Relaxed structures: I-43d Bi4Si3O12(110) on F-43m SiC(110)

1 cell of Bi4Si3O12(110) on 6 of SiC(110), with [1-11] along [1-1-4]; the film is strained by +4.1% and +4.1% in the plane and −1.6% along its normal. The learned potential PET-MAD placed the film on the substrate, for up to three pairs of terminations. DFT then relaxed up to 6 Å on each side of the interface, with the rest of the substrate held and the rest of the film rigid, and the same atoms of each slab alone.

The strained slab of I-43d Bi4Si3O12(110) alone (20 Bi, 60 O and 15 Si atoms), relaxed in r2SCAN+rVV10:
95
Lattice="3.0762 8.7007 0 -9.2285 0 0 0 0 32" pbc="T T F"
O -0.511 1.639 6.727
Bi 0.423 3.621 7.489
O -0.69 5.378 7.745
Si -1.371 1.331 8.05
O -2.997 1.363 7.975
Bi -4.789 7.333 8.396
O -3.009 6.288 8.783
O -0.916 2.712 8.887
O -5.26 3.212 8.87
O 2.19 8.683 8.861
Si -1.412 6.078 9.024
O -6.022 5.872 9.286
Bi -4.482 1.165 9.38
O -0.715 7.529 9.393
O -7.776 3.91 9.525
Si -6.153 4.261 9.71
O -4.256 8.555 10.001
O -1.268 5.132 10.363
Bi 1.313 7.663 10.569
Bi -0.298 3.271 10.98
O -2.899 0.953 11.082
O -5.658 4.234 11.261
Si -7.729 0.256 11.54
O -7.42 1.848 11.757
Bi -3.271 5.48 11.844
O 2.979 8.679 11.797
O -2.554 3.4 12.086
O 0.688 4.644 12.329
Si -3.09 1.901 12.453
O -3.742 8.018 12.533
O -4.662 1.9 12.851
Bi -6.362 3.284 13.02
O -1.595 6.082 13.11
O 0.864 7.113 13.094
Si -0.005 5.733 13.319
O -4.446 5.087 13.633
O -2.179 1.384 13.707
Bi -2.394 8.416 14.209
Bi 2.22 8.416 14.225
O -6.803 1.38 14.725
O 0.165 5.088 14.809
Si -4.614 5.733 15.123
O -6.204 6.079 15.329
O -3.744 7.111 15.348
Bi -1.753 3.285 15.414
O -0.054 1.901 15.585
O 0.843 8.058 15.842
Si -7.694 1.895 16.001
O -4.044 4.6 16.157
O -7.167 3.395 16.415
Bi 1.339 5.458 16.581
O -2.9 1.9 16.673
O -1.613 8.614 16.653
Si -3.104 0.281 16.877
O -1.023 4.258 17.188
O -7.514 0.874 17.271
Bi -4.831 3.416 17.774
Bi -3.295 7.769 17.787
O -5.97 5.226 18.288
O 0.518 8.603 18.366
Si -1.564 4.634 18.68
O -3.148 4.261 18.906
O -1.364 6.253 18.886
Bi -0.205 1.11 18.979
O -5.626 7.749 19.142
O -5.588 0.249 19.408
Si -6.149 6.266 19.54
O -0.763 3.623 19.67
O 1.49 6.269 19.92
O -7.74 1.652 20.244
O -5.338 2.809 20.189
Bi -0.234 7.631 20.158
Si -6.134 1.398 20.439
O -1.347 0.748 20.736
O -5.319 5.777 20.916
Bi 0.865 4.091 21.021
Bi -3.815 4.037 21.435
O -0.556 5.651 21.639
O -5.869 0.86 21.963
Si -1.216 1.227 22.288
O -0.334 2.632 22.474
O -3.015 5.893 22.586
Bi -5.012 7.333 22.631
O -2.781 1.653 22.695
Si -1.421 6.068 22.978
O -0.544 0.029 23.136
O -5.071 3.531 23.145
O -7.64 4.457 23.118
O -1.106 7.637 23.263
Bi -4.568 0.978 23.594
Si -6.184 4.433 23.959
O -5.675 5.978 24.023
O -1.018 5.126 24.242
Bi 0.282 3.505 24.513
O -6.766 3.732 25.284
